Relaxed surfaces of La3Y2Ga3O12 (Ia-3d)

Miller indices refer to the conventional cell with roughly a = 13.1 Å. A slab's termination, or an adsorbate's site, needn't be the most stable one. Unless it was free, the lattice is the bulk crystal's, which may come from another functional.

A (210) slab (48 Ga, 48 La, 192 O and 32 Y atoms), relaxed in r2SCAN with the first 120 atoms held:
320
Lattice="13.1247 0 0 0 29.3477 0 0 0 27.4657" pbc="T T F"
O 0.748 9.355 11.686
O 10.591 11.16 11.714
O 5.814 24.029 11.686
O 9.096 25.834 11.714
O 11.921 13.919 11.785
O 7.766 28.593 11.785
O 6.985 7.281 12.135
O 5.814 10.111 12.064
O 12.702 21.955 12.135
O 0.748 24.785 12.064
La 3.281 2.201 12.265
Ga 9.844 2.201 12.265
Ga 1.641 5.87 12.265
La 4.922 5.87 12.265
Ga 8.203 5.87 12.265
La 11.484 5.87 12.265
La 3.281 9.538 12.265
Ga 9.844 9.538 12.265
Y 3.281 13.206 12.265
Y 9.844 13.206 12.265
La 3.281 16.875 12.265
Ga 9.844 16.875 12.265
La 1.641 20.543 12.265
Ga 4.922 20.543 12.265
La 8.203 20.543 12.265
Ga 11.484 20.543 12.265
La 3.281 24.212 12.265
Ga 9.844 24.212 12.265
Y 3.281 27.88 12.265
Y 9.844 27.88 12.265
O 6.985 4.458 12.396
O 12.702 19.132 12.396
O 5.814 1.628 12.467
O 0.748 16.302 12.467
O 7.766 12.494 12.746
O 11.921 27.168 12.746
O 10.591 0.579 12.817
O 0.748 2.384 12.845
O 9.096 15.253 12.817
O 5.814 17.058 12.845
La 0 0 12.999
Ga 6.562 0 12.999
O 2.859 4.662 13.008
O 11.048 8.324 13.021
Ga 0 14.674 12.999
La 6.562 14.674 12.999
O 3.704 19.336 13.008
O 8.639 22.998 13.021
O 1.204 13.25 13.123
O 5.358 27.924 13.123
O 0.422 6.612 13.473
O 6.14 21.286 13.473
O 2.533 0.201 13.572
O 4.029 14.875 13.572
O 9.421 6 13.677
Y 0 8.804 13.733
Y 6.562 8.804 13.733
O 8.639 9.662 13.69
O 10.266 20.674 13.677
Y 0 23.478 13.733
Y 6.562 23.478 13.733
O 11.048 24.336 13.69
O 4.485 7.946 13.776
O 3.704 11.609 13.789
O 2.077 22.62 13.776
O 2.859 26.282 13.789
O 9.096 2.733 13.894
O 10.591 17.407 13.894
O 12.702 10.997 13.993
O 6.985 25.67 13.993
O 11.921 4.359 14.342
O 7.766 19.033 14.342
O 2.077 9.284 14.445
O 4.485 23.958 14.445
Ga 0 2.935 14.467
La 6.562 2.935 14.467
O 10.266 12.947 14.458
La 0 17.609 14.467
Ga 6.562 17.609 14.467
O 9.421 27.62 14.458
O 7.31 0.551 14.621
O 4.029 2.355 14.649
O 12.377 15.225 14.621
O 2.533 17.029 14.649
O 5.358 5.114 14.72
O 1.204 19.788 14.72
O 12.377 1.307 14.999
O 7.31 15.981 14.999
O 6.14 13.151 15.07
O 0.422 27.824 15.07
Ga 3.281 0.734 15.2
La 9.844 0.734 15.2
Y 3.281 4.402 15.2
Y 9.844 4.402 15.2
Ga 3.281 8.071 15.2
La 9.844 8.071 15.2
La 1.641 11.739 15.2
Ga 4.922 11.739 15.2
La 8.203 11.739 15.2
Ga 11.484 11.739 15.2
Ga 3.281 15.408 15.2
La 9.844 15.408 15.2
Y 3.281 19.076 15.2
Y 9.844 19.076 15.2
Ga 3.281 22.744 15.2
La 9.844 22.744 15.2
Ga 1.641 26.413 15.2
La 4.922 26.413 15.2
Ga 8.203 26.413 15.2
La 11.484 26.413 15.2
O 6.14 10.328 15.331
O 0.422 25.001 15.331
O 7.31 7.498 15.402
O 12.377 22.171 15.402
O 1.204 3.69 15.68
O 5.358 18.364 15.68
O 2.533 6.449 15.751
O 12.377 8.253 15.78
O 4.029 21.123 15.751
O 7.31 22.927 15.78
O 4.507 25.493 7.978
Y 6.398 26.354 8.034
Y 0.166 26.627 8.01
O 3.673 0.088 8.075
O 7.114 14.078 8.081
O 3.027 14.626 8.107
O 8.481 27.182 8.091
O 10.725 5.689 8.196
O 8.937 20.406 8.177
O 12.718 28.558 8.174
O 4.635 11.899 8.408
O 11.959 22.093 8.531
O 2.516 5.269 8.607
O 7.735 7.361 8.614
O 3.987 20.006 8.59
O 10.226 1.18 8.651
La 13.011 5.736 8.659
O 9.625 15.91 8.71
La 6.657 20.343 8.668
O 2.013 26.904 8.693
O 12.317 3.599 8.932
O 7.391 18.267 8.933
O 5.433 22.556 8.934
Ga 6.796 5.889 9.041
O 1.107 7.907 8.967
La 5.033 14.168 8.964
O 12.266 18.954 9.027
Ga 12.875 20.578 8.952
O 7.42 4.251 9.068
La 1.832 0.04 9.245
La 10.011 3.597 9.171
Ga 8.284 14.739 9.237
La 9.692 18.214 9.177
Ga 11.503 0.067 9.331
O 6.285 1.243 9.325
Y 3.13 7.31 9.33
O 0.461 16.038 9.335
Y 9.849 21.883 9.341
Y 3.402 22.02 9.296
Ga 3.291 25.661 9.271
Ga 4.924 0.023 9.369
La 8.268 0.007 9.359
Y 9.841 7.226 9.374
Ga 1.762 14.672 9.366
La 9.737 25.881 9.431
O 11.984 10.168 9.508
Ga 3.662 11.043 9.506
La 9.777 11.107 9.485
La 11.629 14.828 9.526
O 7.337 25.006 9.46
O 6.027 27.827 9.513
Ga 3.063 3.915 9.581
O 0.449 13.286 9.598
Ga 3.506 18.626 9.586
O 1.214 21.34 9.728
O 2.398 24.038 9.71
O 5.278 6.565 9.764
O 4.071 9.258 9.821
O 12.443 25.853 9.783
O 2.067 2.482 10.03
O 7.486 11.07 10.034
O 9.615 13.359 9.978
Ga 13.021 8.765 10.09
La 6.626 8.932 10.102
O 4.499 17.264 10.107
Ga 6.559 23.396 10.09
O 10.353 28.084 10.109
O 7.84 22.076 10.243
La 13.064 23.434 10.2
O 11.889 7.256 10.282
O 12.726 0.726 10.553
O 9.155 8.983 10.621
O 7.144 15.348 10.643
O 10.562 23.761 10.581
Y 6.618 2.9 10.701
O 4.481 3.82 10.709
Y 0.027 17.628 10.706
O 2.07 18.644 10.713
O 3.713 0.174 10.842
Y 13.067 2.903 10.808
O 9.374 5.755 10.846
Y 6.615 17.478 10.787
O 10.34 20.491 10.834
O 8.651 2.075 10.854
O 2.618 11.445 10.935
O 2.869 14.853 10.906
O 11.116 16.791 10.899
O 0.509 5.087 11.045
O 6.091 19.804 11.029
O 3.966 26.151 10.981
La 0.043 11.802 11.266
O 5.331 13.05 11.367
O 3.68 21.754 11.439
O 1.211 27.824 11.407
O 11.017 3.437 11.519
O 2.876 7.029 11.465
Ga 6.601 11.756 11.506
O 8.698 18.129 11.492
Ga 0.024 26.43 11.53
La 6.512 26.408 11.563
Ga 6.586 5.852 15.936
La 13.074 5.875 15.902
O 4.454 28.845 15.947
O 10.242 10.529 16.027
O 2.135 14.154 15.973
Ga 0.039 20.526 15.96
O 9.438 25.253 16.001
O 7.773 4.459 16.059
O 11.893 19.232 16.099
La 6.606 20.48 16.2
O 12.654 12.478 16.437
O 7.071 27.195 16.421
O 10.529 6.131 16.484
O 9.18 20.837 16.531
O 2.089 0.86 16.612
O 10.276 2.76 16.624
O 3.778 11.792 16.631
O 4.553 15.492 16.567
O 9.431 17.43 16.559
O 2.812 26.527 16.619
Y 6.504 0.032 16.657
Y 0.053 14.804 16.679
Y 0.056 0.034 16.765
O 8.632 13.638 16.753
Y 6.59 14.655 16.76
O 0.582 16.934 16.823
O 2.592 23.3 16.845
O 11.043 28.463 16.757
O 6.164 2.209 16.913
O 4 8.521 16.885
O 1.278 10.206 17.223
O 5.327 25.026 17.184
La 6.502 8.848 17.266
O 8.629 0.453 17.435
O 3.791 4.198 17.357
Ga 13.122 8.887 17.376
O 11.062 15.018 17.358
O 0.924 21.212 17.431
La 0.063 23.351 17.364
Ga 6.459 23.518 17.375
O 3.052 18.924 17.488
O 10.634 23.025 17.645
O 5.881 6.429 17.683
O 7.777 10.943 17.738
O 11.841 25.718 17.701
O 8.96 8.245 17.755
Ga 10.068 13.656 17.88
La 5.067 17.454 17.94
O 7.011 18.997 17.868
Ga 9.625 28.368 17.885
O 12.589 4.455 17.952
La 3.174 6.401 18.034
O 0.775 7.276 18.006
La 3.214 21.175 17.981
Ga 10.225 21.239 17.959
O 5.422 22.114 17.958
O 12.847 1.691 18.141
La 1.705 2.928 18.106
Ga 4.941 2.868 18.135
Ga 11.486 2.912 18.097
Y 3.286 10.399 18.125
O 7.023 16.245 18.131
Ga 8.325 17.61 18.099
Y 9.692 24.973 18.136
Y 3.279 25.056 18.091
La 8.395 2.895 18.221
Ga 9.854 6.622 18.195
Y 9.964 10.262 18.17
Ga 1.721 17.543 18.229
La 3.129 14.068 18.288
La 3.449 28.685 18.294
O 5.704 13.329 18.438
Ga 0.234 26.393 18.424
O 0.857 28.031 18.398
O 11.995 9.726 18.532
Ga 6.312 11.705 18.514
O 0.828 14.015 18.533
La 11.595 18.115 18.501
O 7.67 24.375 18.499
O 5.755 28.683 18.534
O 3.663 1.755 18.815
O 8.575 5.378 18.773
La 0.095 11.939 18.797
O 3.062 16.372 18.755
La 6.448 26.547 18.807
O 5.397 10.189 18.935
O 10.549 12.277 18.875
O 1.173 24.922 18.851
O 9.078 27.014 18.859
O 11.198 20.383 19.058
O 6.155 3.725 19.292
O 2.374 11.877 19.289
O 4.163 26.593 19.27
O 10.235 2.847 19.39
O 1.918 5.101 19.375
Y 12.961 5.929 19.432
O 9.589 17.656 19.359
O 0.552 18.205 19.385
Y 6.729 5.656 19.455
O 11.07 6.79 19.488

A (110) slab (24 Ga, 24 La, 96 O and 16 Y atoms), relaxed in r2SCAN with the first 84 atoms held:
160
Lattice="11.3663 0 0 -3.7888 10.7163 0 0 0 34.2011" pbc="T T F"
O 8.101 1.393 12.46
O 5.16 9.323 12.46
O 2.906 2.481 12.69
O -1.011 8.235 12.69
La 2.842 0 13.013
Ga 4.736 2.679 13.013
La 6.63 5.358 13.013
Ga -2.842 8.037 13.013
O 5.16 0.887 13.336
O -3.265 9.829 13.336
O -0.507 5.293 13.566
O 2.402 5.423 13.566
O 10.355 1.631 14.163
Ga 8.525 2.009 14.173
La 0.947 3.349 14.173
La 0.947 7.367 14.173
Ga 4.736 8.707 14.173
O 2.906 9.085 14.163
O 5.176 3.86 14.393
O 8.085 6.856 14.393
O 8.085 3.795 14.506
O 5.176 6.921 14.506
O 1.875 1.218 15.103
O 0.019 9.498 15.103
Y 0 0 15.333
Y 5.683 0 15.333
Y -1.894 5.358 15.333
Y 3.789 5.358 15.333
O 7.558 1.218 15.563
O 5.703 9.498 15.563
O 2.402 3.795 16.161
O -0.507 6.921 16.161
O -0.507 3.86 16.273
O 2.402 6.856 16.273
O 4.672 1.631 16.503
Ga 2.842 2.009 16.493
La 6.63 3.349 16.493
La 6.63 7.367 16.493
Ga -0.947 8.707 16.493
O -2.778 9.085 16.503
O 5.176 5.293 17.101
O 8.085 5.423 17.101
O 10.843 0.887 17.331
O 2.418 9.829 17.331
La 8.525 0 17.653
Ga -0.947 2.679 17.653
La 0.947 5.358 17.653
Ga 2.842 8.037 17.653
O 8.589 2.481 17.976
O 4.672 8.235 17.976
O 2.418 1.393 18.206
O -0.523 9.323 18.206
La 4.736 0.67 18.813
O 5.703 3.089 18.803
Ga 4.736 4.688 18.813
Ga 8.525 6.028 18.813
O 7.558 7.628 18.803
La -2.842 10.046 18.813
O 0.019 3.487 19.034
O 1.875 7.229 19.034
O 2.906 4.508 19.146
O -1.011 6.208 19.146
O 7.054 0.505 19.743
O 6.207 10.211 19.743
Y 1.894 2.679 19.973
Y 7.578 2.679 19.973
Y 0 8.037 19.973
Y 5.683 8.037 19.973
O 8.101 4.853 20.204
O 5.16 5.863 20.204
O 0.883 0.85 20.801
O 1.011 9.866 20.801
O 3.769 1.871 20.913
O -1.875 8.846 20.913
Ga 10.419 0.67 21.134
O 9.452 2.269 21.143
La -0.947 4.688 21.134
La 2.842 6.028 21.134
O 3.808 8.447 21.143
Ga 2.842 10.046 21.134
O 1.371 3.965 21.741
O 0.523 6.751 21.741
O 6.566 2.877 21.971
O 6.694 7.839 21.971
O -3.698 10.568 7.862
O -1.385 4.701 8.031
O 3.28 6.154 8.042
La 5.584 10.496 8.241
La 0.964 5.449 8.568
Ga -0.986 3.113 8.712
Ga 2.953 7.759 8.744
O 0.795 3.09 8.762
O 1.17 7.87 8.799
O 7.018 4.096 9.111
O 6.227 6.715 9.097
O 3.837 2.372 9.409
La 4.874 4.779 9.384
La 8.391 6.029 9.408
Ga -2.913 10.007 9.439
O 9.401 1.817 9.452
O -2.011 8.436 9.492
O 4.057 8.953 9.452
O 6.551 0.84 9.924
Ga 4.774 0.99 9.928
O 6.643 9.833 10.13
O 2.364 4.873 10.46
O -0.463 5.928 10.48
Y 1.945 2.667 10.592
Y 7.568 2.714 10.63
Y -0.128 8.136 10.587
O 1.366 0.509 10.802
Y 5.712 7.946 10.764
O 0.466 10.294 10.949
O 8.652 4.501 11.462
O 4.63 6.16 11.52
O 5.715 3.425 11.64
O 7.555 7.196 11.691
O 0.02 3.088 11.801
Ga -0.919 4.728 11.837
Ga 2.806 6.024 11.846
O 1.905 7.681 11.79
La 10.453 0.664 11.909
La 2.893 10.063 11.87
La 2.875 -0.001 22.316
Ga 4.755 2.688 22.265
La 6.631 5.375 22.257
Ga 8.505 8.06 22.281
O 4.343 4.478 22.744
O 9.959 0.022 22.804
O 8.935 6.269 22.755
O 3.18 10.656 22.864
O -0.812 3.822 23.414
O 2.742 6.891 23.393
Ga 0.955 7.367 23.43
La 8.477 1.924 23.541
Ga 0.975 3.327 23.461
La 4.617 8.768 23.592
O 4.323 1.556 23.671
O 0.445 9.129 23.698
O -2.426 9.221 23.697
O 1.451 1.536 23.866
O 7.598 4.256 24.447
O 5.673 6.477 24.455
Y 11.168 0.148 24.558
Y -1.791 5.312 24.625
Y 3.696 5.411 24.634
O 2.011 4.052 24.81
O -0.064 6.668 24.821
Y 1.909 10.548 24.762
O 9.893 1.63 25.173
O 3.219 9.013 25.233
O 6.713 1.677 25.398
Ga 6.335 3.39 25.391
Ga 6.954 7.362 25.365
O 6.507 9.062 25.41
La -1.064 8.62 25.527
La 3.132 2.095 25.582
O 8.562 6.86 25.925
O 4.726 3.893 25.951
O -0.154 10.644 26.031

A (310) slab (36 Ga, 36 La, 144 O and 24 Y atoms), relaxed in r2SCAN with the first 105 atoms held:
240
Lattice="13.1247 0 0 -6.5623 20.7519 0 0 0 29.49" pbc="T T F"
O -5.358 20.588 12.185
O 6.985 5.884 12.319
O -2.077 9.8 12.391
O 7.766 0.637 12.452
La 3.281 3.632 12.509
Ga 9.844 3.632 12.509
La 0 19.196 12.509
Ga 6.562 19.196 12.509
O 3.704 13.16 12.687
O 5.814 3.093 12.79
O 2.533 18.648 12.772
O 2.859 6.173 12.896
O 8.639 11.219 12.864
Y 3.281 0 13.028
Y 9.844 0 13.028
Y 0 10.376 13.028
Y 6.562 10.376 13.028
O -0.422 12.583 12.975
O -0.748 16.858 12.999
O 0.748 3.894 13.057
O 0.422 8.169 13.081
O 4.485 9.533 13.192
O -2.859 14.579 13.16
O 10.591 2.104 13.284
O 7.31 17.659 13.266
O 9.421 7.592 13.369
La 0 1.556 13.547
Ga 6.562 1.556 13.547
La -3.281 17.12 13.547
Ga 3.281 17.12 13.547
O 5.358 20.115 13.604
O 2.077 10.952 13.665
O 6.14 14.868 13.737
O 5.358 0.164 13.871
O 9.096 4.389 14.046
O 2.533 1.837 14.085
Ga -1.641 13.489 14.066
La 1.641 13.489 14.066
Ga 4.922 13.489 14.066
La 8.203 13.489 14.066
O -1.204 6.061 14.26
O 6.14 12.11 14.394
O 5.358 6.863 14.527
O 2.077 16.026 14.466
Ga 0 4.669 14.584
La 6.562 4.669 14.584
Ga 3.281 9.857 14.584
La 9.844 9.857 14.584
O 4.029 4.122 14.847
O -3.704 19.386 14.762
O 7.31 9.318 14.865
O 4.485 17.445 14.939
O -2.859 12.398 14.971
O 7.31 2.331 15.074
Y 3.281 6.226 15.103
Y 9.844 6.226 15.103
O -0.748 10.12 15.132
Y 0 16.602 15.103
Y 6.562 16.602 15.103
O 0.422 18.809 15.05
O 9.421 0.053 15.235
O -0.422 14.395 15.156
O -0.748 3.133 15.341
O -4.485 15.758 15.267
O 2.533 8.33 15.359
O 3.704 13.818 15.444
Ga 3.281 2.594 15.622
La 9.844 2.594 15.622
La 0 7.782 15.622
Ga 6.562 7.782 15.622
O 1.204 5.588 15.679
O -2.077 17.178 15.74
O 0.422 0.341 15.812
O 7.766 6.39 15.946
O 4.029 10.614 16.121
Ga -4.922 19.714 16.141
La -1.641 19.714 16.141
Ga 1.641 19.714 16.141
La 4.922 19.714 16.141
O -2.533 8.062 16.161
O 1.204 12.287 16.335
O 4.485 1.499 16.541
O 6.985 18.335 16.47
O 7.766 13.088 16.602
Ga 0 10.895 16.66
La 6.562 10.895 16.66
Ga -3.281 16.083 16.66
La 3.281 16.083 16.66
O 10.266 4.859 16.837
O 9.096 10.347 16.922
O 5.814 15.544 16.94
O 2.077 2.918 17.014
O 2.859 18.624 17.047
O 6.14 4.282 17.126
O 5.814 8.557 17.149
Y 0 2.075 17.178
Y 6.562 2.075 17.178
Y -3.281 12.451 17.178
Y 3.281 12.451 17.178
O 0.748 16.345 17.207
O 0.422 20.62 17.231
O 11.048 1.232 17.343
O 3.704 6.278 17.31
O 0.748 9.358 17.417
O -2.533 14.555 17.434
O 10.729 6.465 7.951
O 7.708 8.233 8.145
O 2.533 6.154 8.448
La -0.095 6.566 8.436
O 1.12 8.812 8.383
La -3.258 11.82 8.573
O 3.607 0.721 8.721
O -1.05 11.217 8.683
O 12.637 0.302 8.804
Ga 6.803 6.793 8.769
Y 9.798 8.066 8.927
Y 3.166 8.275 8.879
O -0.803 4.524 9.009
O 7.452 5.187 9.027
O 7.63 12.297 9.026
O 1.918 19.516 9.022
O 10.141 2.152 9.076
Y -0.111 18.624 9.076
La 10.008 4.505 9.255
O 4.255 10.119 9.284
O -1.95 17.631 9.288
O 5.304 7.548 9.406
Ga -0.088 9.766 9.38
La 6.515 9.962 9.439
Ga 3.088 4.968 9.625
La 1.563 0.474 9.703
O 6.196 2.253 9.74
O -1.274 8.367 9.756
O -4.606 19.036 9.767
La 8.219 1.026 9.93
Ga 11.463 1.148 9.88
O 9.237 10.096 9.879
Ga 4.845 1.039 10.012
O 2.335 12.768 10.147
O 5.462 14.423 10.241
O 2.102 3.661 10.319
O -0.549 20.288 10.321
La 0.073 12.863 10.447
Ga -3.24 18.105 10.438
La 3.415 18.465 10.419
Ga 6.689 13.046 10.459
O -1.075 14.939 10.501
O 9.358 6.92 10.636
O -2.667 12.454 10.678
O 0.825 17.481 10.654
Y 6.6 4.09 10.847
O 4.515 5.057 10.754
Y -0.008 4.038 10.936
O 0.457 6.316 10.901
O 0.688 10.553 10.91
O 3.723 20.725 10.878
O 2.835 8.269 11.019
Y 3.374 14.442 11.024
O -0.485 1.908 11.118
O 8.632 3.32 11.15
Y -3.154 14.611 11.056
O 5.706 18.383 11.086
O 5.905 11.509 11.209
La 3.26 10.913 11.254
O -4.054 16.564 11.252
O 3.696 1.415 11.42
Ga -3.281 10.86 11.494
Ga 0.046 16.021 11.505
La 6.539 16.191 11.458
O 11.036 4.735 11.601
O 6.992 8.67 11.616
O 7.882 13.951 11.587
O 1.298 14.71 11.895
La -1.634 7.169 11.967
Ga 1.62 7.245 11.998
La 4.918 7.277 11.994
Ga 8.184 7.255 12.03
O 3.98 16.366 11.994
O -2.539 18.851 12.079
La 3.278 8.795 17.644
O -3.778 19.987 17.557
Ga 9.847 8.779 17.717
O -1.233 11.847 17.7
Ga 6.567 14.002 17.695
O 8.638 2.61 17.9
O -0.406 6.572 17.921
La 0.038 13.949 17.881
La 1.673 5.083 18.106
Ga 4.945 5.159 18.247
O 5.314 12.741 18.154
Ga 11.495 5.133 18.252
La 8.36 5.302 18.343
O 2.626 14.344 18.296
O -4.01 16.776 18.272
O -0.313 3.852 18.395
O -1.26 18.545 18.394
Ga 9.675 1.318 18.535
O 8.58 7.728 18.487
La 6.649 17.173 18.572
Ga -0.055 17.152 18.705
O 5.323 19.322 18.732
O 2.867 11.032 18.824
La 3.464 1.749 18.858
O -1.983 9.24 18.937
O 0.853 1.015 19.088
O 5.774 1.633 19.146
O 3.676 4.073 19.084
Y 6.635 8.238 19.155
Y -0.041 8.306 19.19
O 4.159 16.65 19.216
Y 3.127 18.715 19.216
Y -3.284 18.839 19.238
O 6.14 6.146 19.26
O 7.018 10.502 19.258
O -3.728 12.781 19.397
O 7.173 14.88 19.379
Ga -6.319 20.177 19.395
O 10.242 5.278 19.536
O 2.05 7.411 19.47
O -1.023 15.765 19.492
O 9.148 0.043 19.64
La -3.124 15.001 19.583
Ga 3.639 14.958 19.618
O 1.164 18.098 19.723
La -0.129 20.372 19.715
O 0.395 12.73 19.825
O 4.555 8.864 19.976
O -5.413 18.734 20.037
La -1.646 11.154 20.175
O -2.386 20.442 20.212
Ga 1.578 11.367 20.275
Ga 8.225 11.452 20.304
La 4.711 11.316 20.399
O 0.365 9.983 20.535
Ga 3.329 7.717 20.74
O 4.451 14.136 20.943
O 9.556 10.799 21.28
O 6.909 12.396 21.316
Y 6.462 14.318 21.281
O 2.893 11.487 21.521

A (310) slab (36 Ga, 36 La, 144 O and 24 Y atoms), relaxed in r2SCAN with the first 105 atoms held:
240
Lattice="13.1247 0 0 -6.5623 20.7519 0 0 0 29.49" pbc="T T F"
O -5.358 20.588 12.185
O 6.985 5.884 12.319
O -2.077 9.8 12.391
O 7.766 0.637 12.452
La 3.281 3.632 12.509
Ga 9.844 3.632 12.509
La 0 19.196 12.509
Ga 6.562 19.196 12.509
O 3.704 13.16 12.687
O 5.814 3.093 12.79
O 2.533 18.648 12.772
O 2.859 6.173 12.896
O 8.639 11.219 12.864
Y 3.281 0 13.028
Y 9.844 0 13.028
Y 0 10.376 13.028
Y 6.562 10.376 13.028
O -0.422 12.583 12.975
O -0.748 16.858 12.999
O 0.748 3.894 13.057
O 0.422 8.169 13.081
O 4.485 9.533 13.192
O -2.859 14.579 13.16
O 10.591 2.104 13.284
O 7.31 17.659 13.266
O 9.421 7.592 13.369
La 0 1.556 13.547
Ga 6.562 1.556 13.547
La -3.281 17.12 13.547
Ga 3.281 17.12 13.547
O 5.358 20.115 13.604
O 2.077 10.952 13.665
O 6.14 14.868 13.737
O 5.358 0.164 13.871
O 9.096 4.389 14.046
O 2.533 1.837 14.085
Ga -1.641 13.489 14.066
La 1.641 13.489 14.066
Ga 4.922 13.489 14.066
La 8.203 13.489 14.066
O -1.204 6.061 14.26
O 6.14 12.11 14.394
O 5.358 6.863 14.527
O 2.077 16.026 14.466
Ga 0 4.669 14.584
La 6.562 4.669 14.584
Ga 3.281 9.857 14.584
La 9.844 9.857 14.584
O 4.029 4.122 14.847
O -3.704 19.386 14.762
O 7.31 9.318 14.865
O 4.485 17.445 14.939
O -2.859 12.398 14.971
O 7.31 2.331 15.074
Y 3.281 6.226 15.103
Y 9.844 6.226 15.103
O -0.748 10.12 15.132
Y 0 16.602 15.103
Y 6.562 16.602 15.103
O 0.422 18.809 15.05
O 9.421 0.053 15.235
O -0.422 14.395 15.156
O -0.748 3.133 15.341
O -4.485 15.758 15.267
O 2.533 8.33 15.359
O 3.704 13.818 15.444
Ga 3.281 2.594 15.622
La 9.844 2.594 15.622
La 0 7.782 15.622
Ga 6.562 7.782 15.622
O 1.204 5.588 15.679
O -2.077 17.178 15.74
O 0.422 0.341 15.812
O 7.766 6.39 15.946
O 4.029 10.614 16.121
Ga -4.922 19.714 16.141
La -1.641 19.714 16.141
Ga 1.641 19.714 16.141
La 4.922 19.714 16.141
O -2.533 8.062 16.161
O 1.204 12.287 16.335
O 4.485 1.499 16.541
O 6.985 18.335 16.47
O 7.766 13.088 16.602
Ga 0 10.895 16.66
La 6.562 10.895 16.66
Ga -3.281 16.083 16.66
La 3.281 16.083 16.66
O 10.266 4.859 16.837
O 9.096 10.347 16.922
O 5.814 15.544 16.94
O 2.077 2.918 17.014
O 2.859 18.624 17.047
O 6.14 4.282 17.126
O 5.814 8.557 17.149
Y 0 2.075 17.178
Y 6.562 2.075 17.178
Y -3.281 12.451 17.178
Y 3.281 12.451 17.178
O 0.748 16.345 17.207
O 0.422 20.62 17.231
O 11.048 1.232 17.343
O 3.704 6.278 17.31
O 0.748 9.358 17.417
O -2.533 14.555 17.434
O 10.728 6.465 7.951
O 7.707 8.232 8.147
La -0.096 6.566 8.435
O 1.12 8.809 8.384
O 2.529 6.148 8.451
La -3.259 11.822 8.574
O 3.636 0.694 8.702
O -1.052 11.215 8.684
O 12.649 0.306 8.806
Ga 6.803 6.792 8.771
Y 9.798 8.067 8.927
Y 3.166 8.271 8.881
O -0.804 4.525 9.009
O 7.451 5.185 9.027
O 7.628 12.296 9.025
O 1.923 19.516 9.021
O 10.143 2.152 9.079
Y -0.105 18.622 9.074
La 10.007 4.505 9.255
O 4.255 10.115 9.284
O -1.938 17.62 9.296
O 5.302 7.543 9.408
Ga -0.088 9.765 9.381
La 6.514 9.963 9.44
Ga 3.081 4.957 9.623
La 1.568 0.543 9.724
O 6.196 2.25 9.743
O -1.274 8.366 9.757
O -4.551 19.102 9.762
La 8.222 1.025 9.931
Ga 11.466 1.144 9.877
O 9.237 10.097 9.88
Ga 4.851 1.027 10.009
O 2.333 12.766 10.147
O 5.459 14.422 10.24
O 2.096 3.639 10.306
O -0.542 20.282 10.325
La 0.071 12.863 10.449
Ga -3.227 18.117 10.437
La 3.42 18.463 10.421
Ga 6.689 13.047 10.458
O -1.075 14.938 10.502
O 9.358 6.921 10.636
O -2.67 12.458 10.678
O 0.831 17.478 10.653
Y 6.598 4.088 10.847
O 4.507 5.049 10.754
Y -0.013 4.042 10.939
O 0.46 6.314 10.901
O 0.688 10.552 10.91
O 3.727 20.725 10.878
O 2.836 8.269 11.02
Y 3.371 14.441 11.024
O -0.483 1.911 11.117
O 8.632 3.321 11.15
Y -3.155 14.619 11.055
O 5.71 18.379 11.086
O 5.905 11.51 11.208
O -4.057 16.576 11.24
La 3.259 10.912 11.255
O 3.694 1.412 11.413
Ga -3.281 10.862 11.494
Ga 0.047 16.022 11.504
La 6.533 16.188 11.463
O 11.035 4.736 11.601
O 6.991 8.67 11.615
O 7.882 13.954 11.584
O 1.297 14.709 11.894
La -1.634 7.171 11.967
Ga 1.62 7.245 11.999
La 4.918 7.277 11.995
Ga 8.184 7.255 12.03
O 3.979 16.364 11.995
O -2.532 18.851 12.086
La 3.278 8.793 17.649
O -3.778 19.987 17.556
Ga 9.845 8.778 17.718
O -1.232 11.847 17.7
Ga 6.566 14.002 17.696
O 8.638 2.61 17.899
O -0.408 6.572 17.92
La 0.038 13.948 17.882
La 1.674 5.085 18.108
Ga 4.946 5.16 18.248
O 5.314 12.741 18.153
Ga 11.496 5.133 18.251
La 8.358 5.303 18.341
O 2.626 14.345 18.295
O -4.011 16.776 18.272
O -0.312 3.852 18.395
O -1.26 18.545 18.393
Ga 9.675 1.318 18.535
O 8.578 7.728 18.487
La 6.649 17.172 18.573
Ga -0.055 17.152 18.705
O 5.323 19.322 18.731
O 2.863 11.037 18.824
La 3.464 1.75 18.858
O -1.985 9.241 18.937
O 0.852 1.014 19.087
O 5.774 1.633 19.146
O 3.677 4.072 19.082
Y 6.632 8.237 19.156
Y -0.041 8.307 19.19
O 4.159 16.649 19.217
Y 3.126 18.715 19.216
Y -3.284 18.839 19.238
O 6.146 6.144 19.257
O 7.018 10.502 19.258
O -3.729 12.781 19.396
O 7.172 14.88 19.379
Ga -6.319 20.176 19.394
O 10.242 5.276 19.536
O 2.05 7.419 19.466
O -1.024 15.765 19.492
O 9.148 0.043 19.64
La -3.125 15 19.583
Ga 3.637 14.958 19.618
O 1.163 18.098 19.723
La -0.129 20.372 19.715
O 0.393 12.732 19.828
O 4.551 8.868 19.97
O -5.413 18.734 20.037
La -1.648 11.153 20.176
O -2.386 20.441 20.212
Ga 1.576 11.369 20.275
Ga 8.225 11.451 20.304
La 4.71 11.313 20.398
O 0.363 9.985 20.535
Ga 3.307 7.746 20.76
O 4.447 14.134 20.944
O 9.556 10.802 21.283
O 6.909 12.396 21.316
Y 6.459 14.317 21.281
O 2.892 11.484 21.521
